Relaxed point defects in SrBa3Mg4Na8P8O32 (P-1)

Each is one defect in a periodic cell, named by the atoms that it adds and removes. Nearby atoms may have rearranged, and its site needn't be the most stable one. Unless it was free, the lattice is the bulk crystal's, which may come from another functional.

One interstitial Na atom (Ba3Mg4Na9O32P8Sr), relaxed in r2SCAN with the lattice free:
57
Lattice="-5.2952 -0.0108 7.1682 -10.6777 -0.0592 -0.0667 5.2874 -9.1598 0.0087" pbc="T T T"
Ba 2.554 -4.682 0.008
Ba -5.394 -0.11 0.02
O -5.182 -6.176 0.203
O -8.071 -1.466 0.209
Sr -4.501 -8.639 0.261
O 0.025 -6.152 0.265
O -3.059 -1.877 0.429
P -5.294 -6.046 1.732
P -7.998 -1.606 1.733
P -0.022 -6.173 1.795
P -2.682 -1.511 1.87
O -1.268 -0.846 1.92
Na 2.786 -7.691 2.142
O -6.53 -5.215 2.117
Na -5.238 -3.123 2.137
Na -0.113 -3.026 2.147
O -8.356 -3.042 2.19
O -0.297 -7.601 2.33
O -5.412 -7.463 2.349
O -4.035 -5.339 2.287
O -1.159 -5.246 2.31
O -6.604 -1.227 2.278
O 1.33 -5.67 2.356
O -9.06 -0.664 2.385
O -3.743 -0.538 2.42
Na -2.592 -7.574 2.657
O -2.656 -2.795 2.717
Mg -8.017 -4.653 3.465
Mg -10.714 -0.082 3.473
Mg -2.659 -4.604 3.624
Mg -5.302 -0.04 3.655
Na -8.285 -1.767 4.449
O -7.078 -8.714 4.452
O -7.665 -6.262 4.613
O -1.763 -8.787 4.737
O -6.673 -3.565 4.678
O -10.676 -1.799 4.71
O -2.555 -6.395 4.83
O -4.205 -8.285 4.932
O -9.462 -8.061 4.893
Na -5.287 -6.172 4.896
Na -10.767 -6.121 4.856
O -9.479 -3.998 4.882
O -4.197 -4.049 4.918
O -11.992 -3.949 4.896
Na -13.319 -1.718 4.865
O -5.023 -1.663 4.89
P -7.976 -7.676 5.135
P -5.347 -3.105 5.34
P -2.791 -7.825 5.393
P -10.722 -3.204 5.373
O -7.71 -7.672 6.649
Na -6.671 -0.98 6.598
O -2.688 -7.862 6.915
O -10.775 -3.102 6.89
O -5.519 -3.144 6.867
Ba -7.906 -4.7 7.092
